Relaxed structures: amorphous Zn36In24Sn22Mg18 oxide

A learned potential made each cell by melting and quenching, and DFT then relaxed it at 0 K.

A cell of the glass, with its volume free (In10Mg8O56Sn9Zn15), relaxed in r2SCAN+rVV10:
98
Lattice="10.6546 0 0 0 10.6546 0 0 0 10.6546" pbc="T T T"
O 5.035 1.757 0.136
O 8.247 1.344 0.203
Zn 3.722 3.29 0.453
O 6.464 7.223 0.544
O 2.137 9.999 0.617
In 9.446 3.136 0.843
Sn 0.695 6.192 0.799
O 5.034 4.654 1
O 6.507 9.894 1.128
Zn 8.23 7.547 1.154
Sn 1.098 0.891 1.278
O 2.256 5.061 1.289
O 9.335 9.253 1.293
Zn 5.274 0.684 1.694
O 3.869 7.781 1.713
O 2.404 2.339 1.799
Sn 8.217 0.134 1.871
Zn 5.737 8.284 2.052
O 10.328 4.672 2.157
O 10.034 1.621 2.265
In 3.862 5.825 2.382
O 1.075 7.466 2.381
Mg 6.058 4.032 2.493
Mg 2.609 9.098 2.522
O 6.91 1.408 2.677
Mg 1.468 3.93 2.765
O 4.019 10.582 2.919
O 8.726 7 2.958
O 1.116 10.464 3.054
O 7.83 3.789 3.227
In 10.124 8.606 3.227
O 5.518 5.658 3.647
O 4.907 2.901 3.669
Sn 9.061 5.227 3.747
In 3.231 1.669 3.767
O 6.154 8.67 3.825
O 9.001 10.318 3.8
O 2.606 5.087 4.08
Sn 10.521 0.981 4.292
O 1.323 2.535 4.294
Zn 1.754 6.846 4.299
Sn 7.206 2.168 4.486
O 2.942 8.474 4.521
In 4.71 9.791 4.856
Zn 4.633 4.413 5.013
O 10.568 5.14 5.035
O 9.114 2.157 5.148
In 6.206 7.097 5.089
O 0.221 7.889 5.093
O 6.339 0.622 5.477
O 8.009 6.053 5.463
O 3.543 0.743 5.674
Zn 1.6 9.143 5.846
O 0.632 0.155 5.935
O 6.386 3.303 5.896
In 1.549 4.064 5.863
Zn 9.799 6.65 6.15
Mg 4.998 1.909 6.501
O 3.603 3.354 6.46
O 5.111 5.837 6.496
O 5.649 8.741 6.549
Mg 2.005 1.183 6.902
Mg 9.501 2.457 7.042
In 7.015 4.902 7.106
O 2.243 5.518 7.189
O 0.777 2.701 7.285
In 6.983 10.384 7.291
O 8.909 4.162 7.634
O 2.362 8.479 7.589
Mg 4.362 7.89 7.772
Sn 3.918 4.69 8.028
O 10.109 6.795 8.01
O 8.31 1.328 8.074
O 5.593 1.051 8.168
Zn 1.376 6.816 8.188
O 2.478 0.597 8.691
O 5.765 3.99 8.665
O 7.41 6.279 8.707
O 7.732 9.331 8.901
O 4.409 6.358 9.102
Zn 9.302 8.26 9.071
O 10.582 9.695 9.095
Zn 1.173 3.088 9.16
Sn 9.102 5.344 9.213
Sn 1.873 9.471 9.329
Zn 4.245 0.536 9.448
Zn 9.413 0.496 9.448
O 2.982 3.565 9.373
In 6.779 2.288 9.508
O 4.364 9.112 9.482
O 0.113 4.565 10.1
Mg 6.093 5.545 10.116
O 1.722 7.405 10.062
Zn 6.282 8.872 10.055
O 0.226 1.809 10.367
O 7.901 4.105 10.478
Zn 3.709 7.452 10.503
O 9.585 6.835 10.627

A cell of the glass, with its volume free (In10Mg7O55Sn9Zn15), relaxed in r2SCAN+rVV10:
96
Lattice="10.6819 0 0 0 10.6819 0 0 0 10.6819" pbc="T T T"
O 7.105 1.018 0.308
O 4.481 2.108 0.327
Zn 10.591 4.185 0.328
O 6.369 8.978 0.392
Mg 2.674 2.926 0.687
O 3.508 4.755 0.719
Zn 0.472 1.194 0.832
O 0.338 5.998 0.843
O 3.681 7.306 0.953
O 2.309 0.738 1.08
Sn 2.76 9.324 1.097
O 6.157 4.618 1.274
O 0.932 3.148 1.604
O 8.837 2.907 1.721
O 8.21 6.337 1.675
O 9.565 8.505 1.67
In 5.632 0.845 1.807
Sn 4.672 5.713 2.084
In 7.429 8.38 2.101
Zn 7.799 4.442 2.31
Sn 10.081 6.611 2.437
O 4.217 10.021 2.412
O 0.026 0.925 2.692
O 1.693 9.367 2.826
Zn 10.368 9.74 2.867
O 5.688 7.25 2.985
O 7.164 10.293 2.969
Sn 10.433 2.888 3.221
In 2.227 0.789 3.266
O 5.13 1.809 3.543
O 9.969 4.904 3.481
O 4.294 4.741 3.786
Zn 4.67 8.74 3.789
O 0.342 7.404 3.972
O 7.211 4.85 4.101
O 1.601 2.582 4.207
O 8.029 7.982 4.322
Zn 2.774 3.977 4.619
In 5.917 3.381 4.701
Zn 6.636 6.604 4.654
Mg 1.962 8.695 4.661
O 9.783 9.914 4.697
O 9.225 2.856 4.78
Sn 7.729 10.076 4.915
Zn 4.632 0.689 5.148
O 2.75 10.627 5.141
Mg 8.871 4.778 5.245
O 3.604 7.758 5.225
O 5.688 9.667 5.298
Sn 9.844 8.005 5.528
O 7.415 1.083 5.905
O 4.714 2.39 6.08
O 1.01 8.209 6.32
O 2.603 4.637 6.406
O 9.243 6.332 6.441
O 7.289 3.767 6.572
O 6.278 6.633 6.552
Mg 1.783 0.533 6.738
Sn 8.83 2.354 6.672
In 2.245 6.59 6.821
In 4.998 8.313 6.764
O 8.629 9.122 6.835
O 10.545 1.267 6.939
Zn 3.606 3.353 7.431
O 10.041 3.852 7.414
Zn 6.103 2.051 7.581
Zn 6.192 5.08 7.738
Zn 7.842 7.491 7.763
O 2.643 1.777 8.075
In 9.903 10.342 8.113
Mg 9.995 5.655 8.212
O 3.622 7.551 8.194
O 1.222 10.149 8.248
In 0.787 2.72 8.405
O 6.32 8.621 8.399
O 5.479 0.468 8.489
O 8.02 1.628 8.499
O 5.185 3.608 8.5
O 1.128 6.395 8.595
Zn 2.17 8.729 8.89
O 8.917 6.917 9.304
Zn 3.877 0.914 9.517
Sn 6.92 10.237 9.529
O 5.991 5.925 9.597
O 8.859 9.757 9.744
O 10.308 1.602 9.914
O 1.592 3.904 9.871
In 5.028 7.765 9.923
O 8.846 4.239 10.021
O 3.736 9.62 10.041
Sn 8.488 2.318 10.414
Mg 5.131 3.971 10.396
In 2.093 6.066 10.415
Zn 9.996 8.159 10.396
Mg 7.744 5.828 10.482
O 1.31 8.37 10.656

A cell of the glass, with its volume free (In10Mg8O58Sn10Zn15), relaxed in r2SCAN+rVV10:
101
Lattice="10.729 0 0 0 10.729 0 0 0 10.729" pbc="T T T"
Zn 6.068 5.967 0.159
O 7.523 0.28 0.394
O 2.561 2.033 0.386
Zn 0.885 9.169 0.594
O 7.824 3.249 0.688
O 4.915 10.333 0.706
O 0.054 4.197 0.779
O 1.653 7.421 0.761
O 9.578 9.142 0.943
O 4.995 7.311 1.052
O 10.41 1.459 1.253
O 9.438 6.391 1.341
O 2.924 4.792 1.615
O 2.032 10.188 1.666
Zn 8.884 0.445 1.828
In 0.804 5.907 1.758
O 6.42 5.216 2.042
Zn 9.901 3.138 2.143
Sn 6.015 0.325 2.23
O 5.298 2.234 2.278
In 1.013 0.765 2.841
Sn 6.91 3.362 2.773
Zn 8.116 5.987 2.81
In 4.644 6.19 2.761
Zn 9.146 8.824 2.887
Zn 3.082 9.288 2.978
O 7.282 9.572 3.014
O 7.673 1.472 3.071
Zn 2.254 3.854 3.252
O 8.801 4.104 3.336
O 3.094 7.431 3.367
O 0.792 2.708 3.555
O 4.83 10.101 3.592
O 9.98 10.516 3.597
O 0.776 5.442 3.912
O 8.834 7.308 4.007
O 5.941 7.182 4.082
O 3.56 4.849 4.259
O 2.163 10.64 4.383
Mg 8.638 0.809 4.62
O 6.438 4.185 4.708
O 0.893 7.9 4.765
Sn 6.267 9.016 4.782
Mg 10.337 3.572 4.94
Sn 2.422 6.492 4.984
Zn 3.814 0.351 5.106
Zn 4.678 3.595 5.333
Sn 10.147 6.682 5.339
Zn 0.864 9.698 5.441
O 4.929 1.745 5.595
Mg 5.957 6.208 5.733
O 7.484 10.482 5.729
O 8.907 2.34 5.811
O 9.479 4.971 6.131
O 4.914 9.794 6.221
Mg 7.664 3.939 6.337
O 4 6.729 6.288
O 7.004 7.963 6.475
O 1.37 5.871 6.673
O 0.624 2.898 6.796
O 10.511 10.647 6.804
In 6.12 0.861 7.024
O 9.929 7.778 6.993
O 2.048 9.154 7.005
O 3.891 3.94 7.101
In 8.581 9.325 7.171
O 6.628 5.366 7.316
Sn 9.766 1.733 7.544
Zn 2.465 2.755 7.459
In 3.983 8.474 7.523
O 6.854 2.703 7.881
In 0.059 4.712 7.895
Mg 3.136 5.553 7.869
Zn 5.501 4.091 8.248
Zn 0.815 7.511 8.189
O 8.324 0.52 8.332
O 2.771 1.089 8.299
Mg 6.905 7.036 8.31
Sn 1.359 10.348 8.405
O 2.644 7.174 8.741
O 5.586 0.31 8.957
O 9.616 3.306 8.977
O 5.312 8.05 9.09
O 0.063 0.928 9.247
O 1.96 4.005 9.182
O 10.386 6.179 9.344
O 8.058 8.714 9.251
O 0.078 9.036 9.418
O 4.587 5.212 9.713
O 2.814 9.734 9.772
In 7.014 1.992 9.906
O 7.724 6.128 9.961
Zn 6.263 9.517 10.036
Mg 9.191 10.37 9.955
Sn 3.873 0.735 10.078
O 4.9 2.56 10.062
In 0.639 2.565 10.366
Sn 9.257 7.49 10.373
Mg 8.998 4.625 10.527
In 3.501 7.764 10.507
Sn 3.449 3.846 10.659

A cell of the glass, with its volume free (In10Mg7O55Sn9Zn15), relaxed in r2SCAN+rVV10:
96
Lattice="10.6839 0 0 0 10.6839 0 0 0 10.6839" pbc="T T T"
O 2.349 9.388 0.012
O 5.575 9.416 0.144
Zn 6.909 5.136 0.234
O 10.2 9.514 0.252
O 10.496 6.745 0.352
O 8.273 1.249 0.504
Mg 1.109 5.3 0.615
Mg 1.884 2.499 0.655
Zn 4.545 3.095 0.744
O 7.886 6.845 0.66
O 3.058 4.262 0.937
Zn 6.644 1.701 1.255
O 5.351 6.264 1.261
O 0.172 1.833 1.416
In 0.941 8.292 1.375
O 6.222 3.623 1.536
O 3.375 1.48 1.602
In 6.441 8.013 1.567
O 9.147 4.02 1.74
In 9.441 0.138 1.778
Zn 9.107 5.993 1.907
O 2.578 7.243 2.147
O 8.125 9.28 2.49
O 1.022 4.649 2.564
O 5.916 0.731 2.702
O 0.172 9.705 2.936
Sn 10.426 3.093 3.037
In 3.151 4.853 3.026
O 10.239 7.114 3
Zn 6.57 4.55 3.114
O 5.408 8.627 3.24
Sn 4.134 1.121 3.462
O 9.136 1.517 3.513
O 7.498 6.165 3.518
Sn 3.488 8.186 3.7
Zn 6.72 10.091 3.777
O 2.943 10.232 3.897
O 4.037 3.08 3.978
Zn 0.736 6.119 4.133
O 4.333 6.198 4.071
Sn 9.433 8.618 4.065
O 1.197 2.121 4.162
Mg 1.05 0.124 4.29
Mg 6.104 7.171 4.663
O 6.668 3.527 4.809
O 9.715 3.988 4.837
O 1.874 7.649 4.797
O 2.034 4.91 5.026
O 7.625 8.889 5.003
Zn 8.526 5.592 5.136
In 8.324 2.397 5.198
O 5.167 0.842 5.305
O 9.705 7.196 5.649
O 10.521 9.814 5.558
O 4.471 8.181 5.656
Sn 4.974 3.061 5.891
Sn 1.544 3.154 5.865
In 3.3 6.387 6.088
O 7.025 6.323 6.317
Zn 4.755 9.921 6.317
Zn 0.72 8.209 6.367
O 3.241 2.309 6.614
O 8.608 1.022 6.665
O 4.538 4.853 6.714
O 0.888 1.501 6.893
In 8.041 8.067 6.917
Zn 6.839 0.783 7.339
Sn 10.213 0.084 7.436
O 6.253 2.525 7.355
O 1.862 7.136 7.432
O 6.517 9.652 7.387
O 0.863 4.102 7.48
Mg 2.65 0.726 7.775
Zn 5.931 5.742 7.824
O 1.309 9.868 8.047
O 9.425 9.007 8.139
Zn 1.395 5.564 8.437
O 4.06 10.065 8.351
Mg 0.855 2.6 8.679
O 4.39 7.297 8.697
O 7.259 7.533 8.884
Mg 2.518 8.342 8.889
Sn 5.65 8.779 8.962
O 10.161 1.285 9.191
Zn 6.346 3.026 9.188
O 5.509 4.8 9.472
O 2.29 1.469 9.641
O 8.029 3.848 9.757
O 2.126 6.384 9.966
In 9.113 7.942 10.008
Zn 0.871 10.594 9.966
O 5.364 1.723 10.305
O 0.541 3.711 10.273
In 4.048 5.99 10.441
In 3.894 0.189 10.59
Sn 9.43 2.808 10.679

A cell of the glass, with its volume free (In10Mg8O56Sn9Zn15), relaxed in r2SCAN+rVV10:
98
Lattice="10.8188 0 0 0 10.8188 0 0 0 10.8188" pbc="T T T"
Zn 10.086 1.74 0.105
Zn 4.035 2.714 0.099
Zn 9.07 9.814 0.228
In 6.904 6.783 0.28
O 5.935 2.413 0.577
Zn 1.247 4.442 0.671
O 2.892 8.473 0.722
O 8.105 4.962 0.805
O 4.806 6.461 0.791
Zn 9.711 6.193 1.249
O 5.604 9.846 1.19
O 3.03 3.96 1.283
Mg 0.962 8.645 1.285
O 3.457 1.3 1.438
Sn 3.586 10.121 1.54
In 7.066 0.679 1.645
Zn 6.92 3.77 1.709
O 10.715 1.793 1.908
O 10.785 4.838 2.169
O 7.343 7.335 2.228
O 8.797 10.145 2.196
O 1.65 10.231 2.221
Sn 3.987 5.41 2.325
Zn 9.663 3.398 2.404
O 10.564 7.539 2.396
O 8.108 2.394 2.647
Zn 4.592 2.489 2.692
In 1.744 1.424 2.757
O 5.439 4.183 2.854
In 5.768 8.412 3.086
Mg 9.838 0.573 3.296
O 5.849 1.107 3.326
In 8.817 8.343 3.346
O 4.122 9.706 3.5
O 4.521 6.874 3.64
O 2.492 5.258 3.669
In 0.443 6.007 3.922
O 3.321 1.975 4.184
O 0.57 1.303 4.487
Zn 7.271 1.792 4.528
O 7.159 9.024 4.467
Sn 4.549 0.38 4.775
O 8.834 0.594 4.975
O 0.256 4.14 4.982
O 9.603 7.257 4.996
Mg 2.248 3.486 5.225
O 1.556 7.279 5.229
Sn 3.382 6.509 5.28
Mg 9.907 2.33 5.424
O 8.059 3.206 5.516
O 6.071 0.756 5.982
Zn 1.537 0.623 6.07
O 3.41 4.761 6.114
Mg 0.192 8.271 6.169
In 7.581 10.115 6.209
Zn 8.239 6.673 6.272
O 3.459 10.685 6.337
O 6.381 5.623 6.385
O 4.344 7.746 6.519
Zn 10.458 4.625 6.708
O 0.736 9.958 6.894
O 2.271 2.306 6.96
Sn 7.085 3.862 7.078
O 7.266 8.121 7.235
O 10.382 2.609 7.278
O 8.792 5.142 7.421
Mg 3.485 9.119 7.689
O 5.377 3.069 7.81
Sn 5.709 6.881 7.842
O 10.224 7.603 7.8
Mg 3.747 4.205 7.912
In 4.067 1.25 8.02
O 8.63 10.388 7.96
O 1.047 4.915 8.081
Zn 9.307 1.277 8.189
Sn 1.087 2.844 8.616
Zn 8.689 8.486 8.625
O 8.021 2.911 8.706
O 2.124 7.939 8.714
O 4.182 5.835 8.78
O 5.699 0.469 9.034
In 1.001 9.994 8.954
O 2.978 10.565 9.024
Sn 0.603 6.644 9.067
O 6.923 5.919 9.233
O 4.904 8.312 9.159
O 3.015 2.917 9.33
O 0.237 1.107 9.358
In 8.775 4.692 9.556
Mg 6.783 1.847 9.702
Zn 6.045 9.698 9.927
Sn 3.494 7.139 10.136
O 9.787 6.397 10.179
O 10.74 3.573 10.253
O 7.665 8.639 10.305
O 10.771 9.117 10.501
O 8.312 0.873 10.741
O 1.745 6.195 10.72

A cell of the glass, with its volume free (In10Mg7O55Sn9Zn15), relaxed in r2SCAN+rVV10:
96
Lattice="10.6571 0 0 0 10.6571 0 0 0 10.6571" pbc="T T T"
In 1.288 0.538 0.308
Sn 0.731 4.422 0.307
O 10.334 6.078 0.289
In 5.956 3.588 0.415
Zn 8.704 2.349 0.531
O 3.313 0.205 0.803
O 8.911 0.379 0.867
O 1.494 2.607 1.064
O 8.847 8.307 1.087
O 5.875 0.106 1.165
Zn 3.655 5.893 1.205
In 4.532 8.858 1.171
O 9.83 3.682 1.425
O 4.219 3.002 1.648
O 7.112 5.481 1.555
O 7.151 2.545 1.711
Zn 9.041 5.635 1.656
O 1.992 5.296 2.05
O 0.563 0.304 2.348
Sn 9.746 9.574 2.313
Zn 7.326 0.652 2.447
Sn 4.405 1.114 2.383
Mg 10.616 2.237 2.649
O 4.024 7.266 2.572
Mg 2.601 3.521 2.763
O 4.152 9.849 3.035
O 0.409 8.336 3.203
Zn 7.079 6.333 3.42
Zn 7.042 3.269 3.491
O 2.765 1.403 3.641
O 9.171 6.003 3.642
In 2.103 6.845 3.573
Mg 2.031 10.17 3.556
O 8.463 10.243 3.647
O 5.893 1.506 3.751
O 8.954 2.635 3.836
O 0.89 3.337 3.988
O 6.542 8.093 3.951
Zn 9.892 4.342 4.187
Sn 4.626 8.427 4.438
O 3.479 3.88 4.536
O 6.587 4.788 4.49
Zn 10.114 7.385 4.718
O 2.556 8.706 4.692
Zn 8.787 1.555 5.318
Sn 2.233 2.529 5.346
O 3.922 6.722 5.271
Mg 7.641 9.172 5.274
O 1.075 6.44 5.41
In 4.884 4.953 5.561
In 5.572 1.033 5.728
O 4.888 9.754 5.962
O 7.628 0.308 6.118
O 9.369 8.454 6.15
O 1.038 1.086 6.248
Mg 2.458 7.693 6.39
O 3.705 1.711 6.568
O 6.734 8.059 6.811
O 6.355 2.575 6.946
O 9.204 2.765 6.953
O 1.513 3.567 6.965
O 9.297 5.668 6.958
In 0.664 5.375 7.182
Mg 2.603 0.317 7.44
O 1.554 9.239 7.448
Zn 10.29 9.633 7.541
O 4.36 4.726 7.558
Sn 8.308 7.313 7.601
Mg 5.374 9.049 7.819
Sn 0.287 2.162 7.893
Zn 4.689 2.868 7.88
O 3.958 7.626 7.949
In 7.739 1.318 8.025
In 8.492 4.263 8.362
O 1.715 6.644 8.387
O 9.74 0.613 8.482
O 3.819 10.094 8.782
O 9.14 8.55 8.943
O 6.583 10.479 8.888
Sn 3.642 5.901 8.972
O 7.574 6.009 8.993
O 1.788 1.446 9.095
O 10.494 3.822 9.138
Sn 2.469 8.606 9.131
O 7.632 2.867 9.639
O 4.803 2.371 9.709
Zn 4.993 0.457 9.976
O 2.505 4.542 10.006
Zn 3.047 2.682 10.387
Zn 10.285 7.846 10.398
O 0.994 9.221 10.378
In 7.736 9.591 10.403
O 4.981 5.378 10.47
O 6.066 8.309 10.526
Zn 6.666 6.523 10.645
O 3.28 7.471 10.58
